Relaxed point defects in Ga3O3N (R-3m)

Each is one defect in a periodic cell, named by the atoms that it adds and removes. Nearby atoms may have rearranged, and its site needn't be the most stable one. Unless it was free, the lattice is the bulk crystal's, which may come from another functional.

One O vacancy (Ga36N12O35), loosely relaxed in r2SCAN:
83
Lattice="5.8408 -6.7444 -4.8518 -2.9204 8.4305 -4.8518 5.8408 6.7444 4.8518" pbc="T T T"
O 2.915 3.295 -8.524
Ga 2.925 -0.003 -7.276
Ga 1.48 2.537 -7.29
Ga 4.378 2.541 -7.286
N 2.929 1.683 -6.311
O 4.329 -0.877 -6.033
O 5.849 1.756 -6.027
O 1.399 4.178 -6.033
O 4.446 4.179 -6.019
Ga 5.847 -0.001 -5.291
Ga 2.921 5.057 -5.285
Ga 0.014 3.353 -4.852
Ga 5.846 3.371 -4.853
Ga 2.975 -1.715 -4.835
Ga 2.929 1.69 -4.424
Ga 0.012 6.74 -4.42
Ga 5.849 6.739 -4.421
Ga 5.64 -3.253 -4.344
O 7.366 -2.484 -3.674
O 2.935 -0.079 -3.676
O 1.405 2.56 -3.679
O 4.451 2.559 -3.677
O 7.24 2.556 -3.677
O 0.008 4.983 -3.694
O 5.845 4.985 -3.673
O -1.512 7.617 -3.686
O 1.529 7.624 -3.687
O 4.328 7.626 -3.681
O 7.368 7.619 -3.678
O 2.93 10.046 -3.678
N 5.832 -0.015 -3.395
N 2.92 5.056 -3.394
N 8.764 5.056 -3.394
N 0.007 10.118 -3.393
N 5.849 10.13 -3.4
Ga 8.747 -3.37 -2.433
Ga 7.306 -0.863 -2.434
Ga 4.373 -0.79 -2.399
Ga -0.002 1.69 -2.411
Ga 5.853 1.689 -2.429
Ga 1.456 4.214 -2.41
Ga 4.381 4.214 -2.425
Ga 7.303 4.221 -2.42
Ga 2.925 6.74 -2.426
Ga 1.463 9.275 -2.425
Ga 4.388 9.258 -2.429
Ga 5.798 11.783 -2.404
N 2.945 -1.702 -1.488
N 8.77 -1.689 -1.456
N -0.01 3.378 -1.451
N 5.844 3.371 -1.459
N 2.924 8.428 -1.462
O 5.84 -1.612 -1.176
O 1.407 0.794 -1.182
O 4.437 0.809 -1.172
O 7.239 0.804 -1.179
O 10.283 0.795 -1.179
O 2.928 3.446 -1.18
O 8.762 3.435 -1.181
O 1.529 5.875 -1.178
O 4.323 5.864 -1.174
O 7.389 5.853 -1.156
O 5.85 8.496 -1.19
O 1.402 10.921 -1.171
O 4.45 10.923 -1.178
Ga 2.9 1.702 -0.428
Ga 8.769 1.68 -0.444
Ga 5.854 6.736 -0.437
Ga 2.918 11.803 -0.432
Ga 0.005 0.01 0.001
Ga 5.85 0.003 0.003
Ga 2.911 5.053 0.004
Ga 5.841 3.371 0.428
Ga 2.924 8.425 0.43
O 7.375 4.248 1.178
O 4.326 4.252 1.173
O 2.92 6.673 1.178
O 4.448 9.304 1.159
N 5.844 6.749 1.454
Ga 4.387 5.897 2.421
Ga 7.3 5.903 2.413
Ga 4.39 10.952 2.41
O 5.86 5.127 3.672
